Relaxed structures: Pbcn CaNb2O6(010) on F-43m SiC(110)

1 cell of CaNb2O6(010) on 6 of SiC(110), with [001] along [1-1-2]; the film is strained by +2.3% and +0.6% in the plane and −1.1% along its normal. The learned potential PET-MAD placed the film on the substrate, for up to three pairs of terminations. DFT then relaxed up to 6 Å on each side of the interface, with the rest of the substrate held and the rest of the film rigid, and the same atoms of each slab alone.

The interface (72 C, 14 Ca, 28 Nb, 84 O and 72 Si atoms), relaxed in r2SCAN+rVV10:
270
Lattice="3.0762 4.3503 0 -12.3046 8.7007 0 0 0 50.4" pbc="T T F"
C -0.002 1.129 6.529
C -6.155 5.48 6.529
C -3.079 5.479 6.529
C -0.002 5.479 6.529
C -9.231 9.83 6.529
C -6.155 9.83 6.529
Si -1.542 1.952 6.766
Si -7.694 6.303 6.766
Si -4.618 6.303 6.766
Si -1.542 6.303 6.766
Si -10.77 10.653 6.766
Si -7.694 10.653 6.766
Si -0.001 0.003 7.998
C -4.616 3.291 8.036
C -1.54 3.291 8.036
C 1.536 3.291 8.036
Si -6.154 4.353 7.998
Si -3.077 4.353 7.998
Si -0.001 4.353 7.998
C -10.768 7.641 8.036
C -7.692 7.641 8.036
C -4.616 7.641 8.036
Si -9.23 8.703 7.998
Si -6.154 8.703 7.998
C -0.002 1.085 9.58
Si -1.539 2.173 9.606
Si 1.537 2.173 9.606
C -6.154 5.435 9.58
C -3.078 5.435 9.58
C -0.002 5.435 9.58
Si -7.692 6.523 9.606
Si -4.616 6.523 9.606
Si -1.539 6.523 9.606
C -9.23 9.785 9.58
C -6.154 9.785 9.58
Si -7.692 10.873 9.606
Si -0.001 0.003 11.121
C -4.616 3.267 11.125
C -1.54 3.267 11.125
C 1.536 3.267 11.125
Si -6.153 4.353 11.121
Si -3.077 4.353 11.121
Si -0.001 4.353 11.121
C -10.768 7.617 11.125
C -7.692 7.617 11.125
C -4.616 7.617 11.125
Si -9.229 8.703 11.121
Si -6.153 8.703 11.121
C 0 1.088 12.659
Si -1.538 2.175 12.659
Si 1.538 2.175 12.659
C -6.152 5.438 12.659
C -3.076 5.438 12.659
C 0 5.438 12.659
Si -7.69 6.526 12.659
Si -4.614 6.526 12.659
Si -1.538 6.526 12.659
C -9.229 9.788 12.659
C -6.152 9.788 12.659
Si -7.69 10.876 12.659
Si 0 0 14.197
C -4.614 3.263 14.197
C -1.538 3.263 14.197
C 1.538 3.263 14.197
Si -6.152 4.35 14.197
Si -3.076 4.35 14.197
Si 0 4.35 14.197
C -10.767 7.613 14.197
C -7.69 7.613 14.197
C -4.614 7.613 14.197
Si -9.229 8.701 14.197
Si -6.152 8.701 14.197
C 0 1.088 15.735
Si -1.538 2.175 15.735
Si 1.538 2.175 15.735
C -6.152 5.438 15.735
C -3.076 5.438 15.735
C 0 5.438 15.735
Si -7.69 6.526 15.735
Si -4.614 6.526 15.735
Si -1.538 6.526 15.735
C -9.229 9.788 15.735
C -6.152 9.788 15.735
Si -7.69 10.876 15.735
Si 0 0 17.274
C -4.614 3.263 17.274
C -1.538 3.263 17.274
C 1.538 3.263 17.274
Si -6.152 4.35 17.274
Si -3.076 4.35 17.274
Si 0 4.35 17.274
C -10.767 7.613 17.274
C -7.69 7.613 17.274
C -4.614 7.613 17.274
Si -9.229 8.701 17.274
Si -6.152 8.701 17.274
C 0.011 1.093 18.794
Si -1.533 2.175 18.795
C -6.162 5.436 18.833
C -3.089 5.437 18.802
C 0 5.449 18.789
Si -7.69 6.533 18.846
Si -4.624 6.527 18.819
Si -1.551 6.523 18.803
C -9.217 9.785 18.818
C -6.148 9.786 18.835
Si -10.754 10.876 18.803
Si -7.681 10.88 18.835
C -1.534 3.276 20.306
C 1.555 3.278 20.317
Si -3.092 4.323 20.315
Si 0.009 4.355 20.302
C -1.565 7.598 20.334
Si -12.288 8.709 20.319
C -10.749 7.62 20.39
C -7.682 7.614 20.417
C -4.627 7.592 20.374
Si -9.212 8.712 20.373
Si -6.15 8.712 20.394
Si -3.097 8.688 20.373
C 0.011 1.16 21.807
Si -1.528 2.207 21.847
C 0.007 5.489 21.802
Si 1.561 2.216 21.88
C -3.083 5.364 21.867
Si -4.609 6.451 21.901
Si -1.568 6.483 21.872
C -9.213 9.823 21.891
C -6.171 5.426 21.972
Si -7.69 6.554 22.029
C -6.143 9.805 21.967
Si -7.686 10.92 21.993
Si 0.004 4.384 23.246
Si -0.082 0.084 23.262
C 1.531 3.34 23.34
Si -3.086 4.165 23.313
C -1.47 3.244 23.38
C -4.565 7.503 23.404
C -1.544 7.491 23.399
Si -3.037 8.508 23.355
Si -6.059 8.604 23.416
Si -9.247 8.803 23.448
C -10.829 7.777 23.505
C -7.685 7.699 23.581
O -9.064 9.979 24.654
O -0.071 0.864 24.8
O -0.036 4.855 24.843
O -3.332 4.985 24.769
O -5.809 9.59 24.761
O -6.331 4.516 25.101
Nb -0.102 2.821 25.295
Nb -3.815 6.652 25.396
Nb -8.784 11.801 25.498
Ca -3.502 2.506 25.803
Ca -7.835 8.782 25.956
Nb -7.556 5.621 26.096
O 1.592 2.881 26.239
O -5.489 6.711 26.255
O -10.415 8.224 26.442
O -1.382 3.109 26.51
O -2.541 6.678 26.727
O -6.068 9.469 27.116
O -8.687 10.523 27.175
O -3.952 4.124 27.546
O -7.582 7.137 27.461
O 0.166 5.331 27.59
O 0 0.817 27.785
O -3.94 8.683 27.779
Nb -10.431 10.119 27.961
Nb -5.84 7.776 28.241
Ca -1.878 4.603 28.315
Ca -6.712 11.104 28.587
Nb -5.296 3.99 28.697
Nb 1.452 5.059 28.785
O 1.433 2.966 29.012
O -5.275 6.143 29.044
O -9.747 9.003 29.188
O -1.588 2.532 29.462
O -2.335 6.595 29.474
O -6.564 8.76 29.522
O -3.973 4.386 30.233
O -0.067 4.69 30.234
O -8.142 6.623 30.37
O -8.207 11.15 30.367
O -0.196 0.776 30.649
O -3.844 8.299 30.648
Nb -0.144 2.875 30.891
Nb -3.896 6.199 30.893
Ca -8.17 8.889 31.118
Ca -0.48 6.715 31.406
Nb -7.519 5.515 31.62
Nb -8.827 12.258 31.62
O 1.527 2.809 31.867
O -5.568 6.257 31.868
O -1.406 3.096 32.136
O -2.636 5.979 32.138
O -10.214 8.579 32.289
O -6.131 9.195 32.292
O -7.669 7.018 33.062
O -8.678 10.757 33.064
O -4.175 3.807 33.215
O 0.133 5.269 33.217
O -0.012 0.637 33.482
O -4.029 8.428 33.484
Nb -5.979 7.688 33.731
Nb -10.367 10.083 33.73
Ca -2.02 4.539 33.947
Ca -6.634 11.062 34.233
Nb -5.435 4.024 34.462
Nb 1.394 5.05 34.462
O 1.338 2.951 34.703
O -5.384 6.121 34.705
O -6.6 8.796 34.984
O -9.746 8.976 34.983
O -1.608 2.514 35.121
O -2.434 6.56 35.121
O -3.973 4.386 35.907
O -0.067 4.69 35.908
O -8.142 6.623 36.044
O -8.207 11.15 36.041
O -0.196 0.776 36.323
O -3.844 8.299 36.321
Nb -0.144 2.875 36.565
Nb -3.896 6.199 36.566
Ca -8.17 8.889 36.792
Ca -0.48 6.715 37.08
Nb -7.519 5.515 37.294
Nb -8.827 12.258 37.294
O 1.527 2.809 37.541
O -5.568 6.257 37.542
O -1.406 3.096 37.81
O -2.636 5.979 37.812
O -10.214 8.579 37.963
O -6.131 9.195 37.966
O -7.655 7.03 38.737
O -8.69 10.74 38.736
O -4.148 3.787 38.881
O 0.109 5.286 38.877
O -0.023 0.676 39.108
O -4.016 8.39 39.11
Nb -5.968 7.661 39.418
Nb -10.376 10.107 39.416
Ca -2.019 4.536 39.593
Ca -6.633 11.054 39.912
Nb -5.437 3.932 40.106
Nb 1.398 5.141 40.103
O 1.396 3.006 40.379
O -5.437 6.066 40.383
O -6.537 8.8 40.685
O -9.813 8.962 40.68
O -1.627 2.571 40.78
O -2.41 6.502 40.783
O -4.03 4.342 41.624
O -0.008 4.731 41.619
O -8.169 6.764 41.701
O -8.186 10.995 41.696
O -0.07 0.919 41.818
O -3.962 8.155 41.822
Nb -0.041 2.901 42.281
Nb -3.996 6.171 42.284
Ca -8.182 8.879 42.408
Ca -0.484 6.71 42.635
Nb -7.467 5.434 42.725
Nb -8.872 12.337 42.714
O 1.633 3.031 43.265
O -5.668 6.05 43.268
O -1.369 2.925 43.447
O -2.669 6.147 43.452
O -10.636 8.378 43.817
O -5.69 9.393 43.841

The strained slab of Pbcn CaNb2O6(010) alone (14 Ca, 28 Nb and 84 O atoms), relaxed in r2SCAN+rVV10:
126
Lattice="3.0762 4.3503 0 -12.3046 8.7007 0 0 0 33.6" pbc="T T F"
O -3.932 5.524 6.896
O -0.107 4.361 7.401
O -7.988 6.882 7.644
O -8.364 11.262 7.641
O -3.89 8.445 7.849
O -0.054 1.054 7.862
Nb -3.938 6.544 8.288
Nb -0.051 2.931 8.447
Ca -8.116 9.063 8.498
Ca -0.405 6.462 8.657
Nb -7.49 5.664 8.821
Nb -8.805 12.481 8.832
O -5.603 6.298 9.233
O 1.643 3.058 9.309
O -2.472 6.029 9.276
O -1.573 3.071 9.418
O -10.164 8.772 9.475
O -6.099 9.307 9.531
O -7.672 7.165 10.334
O -8.579 10.874 10.322
O -4.185 3.888 10.414
O 0.158 5.158 10.446
O 0.053 0.824 10.732
O -4.013 8.427 10.71
Nb -5.967 7.76 11.002
Nb -10.239 10.209 11.005
Ca -2.065 4.606 11.152
Ca -6.577 11.125 11.498
Nb -5.417 4.102 11.688
Nb 1.449 5.104 11.712
O 1.439 3.038 12.02
O -5.378 6.186 11.972
O -9.671 9.033 12.218
O -6.553 8.889 12.254
O -1.59 2.566 12.358
O -2.401 6.633 12.355
O -3.935 4.455 13.149
O -0.03 4.759 13.151
O -8.104 6.692 13.287
O -8.169 11.219 13.284
O -0.159 0.845 13.566
O -3.806 8.368 13.564
Nb -0.106 2.944 13.808
Nb -3.858 6.268 13.809
Ca -8.132 8.958 14.035
Ca -0.443 6.784 14.323
Nb -7.481 5.584 14.537
Nb -8.789 12.327 14.537
O 1.565 2.878 14.784
O -5.53 6.326 14.785
O -1.368 3.165 15.053
O -2.598 6.048 15.055
O -10.177 8.648 15.206
O -6.093 9.264 15.209
O -7.631 7.087 15.979
O -8.641 10.826 15.981
O -4.137 3.876 16.132
O 0.171 5.338 16.134
O 0.025 0.706 16.399
O -3.992 8.498 16.401
Nb -5.942 7.757 16.648
Nb -10.33 10.152 16.647
Ca -1.982 4.608 16.864
Ca -6.596 11.132 17.15
Nb -5.398 4.093 17.379
Nb 1.432 5.119 17.379
O 1.376 3.02 17.62
O -5.346 6.191 17.622
O -6.562 8.865 17.901
O -9.709 9.046 17.9
O -1.571 2.583 18.038
O -2.396 6.629 18.038
O -3.935 4.455 18.823
O -0.03 4.759 18.825
O -8.104 6.692 18.961
O -8.169 11.219 18.957
O -0.159 0.845 19.239
O -3.806 8.368 19.238
Nb -0.106 2.944 19.482
Nb -3.858 6.268 19.483
Ca -8.132 8.958 19.709
Ca -0.443 6.784 19.997
Nb -7.481 5.584 20.211
Nb -8.789 12.327 20.211
O 1.565 2.878 20.458
O -5.53 6.326 20.459
O -1.368 3.165 20.727
O -2.598 6.048 20.729
O -10.177 8.648 20.88
O -6.093 9.264 20.882
O -7.617 7.099 21.654
O -8.652 10.809 21.652
O -4.11 3.856 21.798
O 0.146 5.355 21.794
O 0.015 0.745 22.025
O -3.979 8.459 22.027
Nb -5.931 7.73 22.335
Nb -10.338 10.176 22.333
Ca -1.981 4.605 22.51
Ca -6.595 11.124 22.828
Nb -5.4 4.002 23.023
Nb 1.435 5.21 23.02
O 1.434 3.075 23.296
O -5.4 6.135 23.299
O -6.5 8.869 23.602
O -9.775 9.031 23.597
O -1.59 2.64 23.697
O -2.373 6.571 23.7
O -3.992 4.411 24.541
O 0.029 4.8 24.536
O -8.131 6.833 24.618
O -8.148 11.065 24.613
O -0.032 0.988 24.735
O -3.924 8.224 24.739
Nb -0.003 2.97 25.198
Nb -3.958 6.24 25.201
Ca -8.145 8.948 25.325
Nb -7.429 5.503 25.642
Ca -0.446 6.779 25.552
Nb -8.835 12.406 25.631
O 1.671 3.1 26.182
O -5.63 6.119 26.185
O -1.332 2.995 26.363
O -2.632 6.216 26.368
O -10.598 8.447 26.734
O -5.652 9.462 26.758
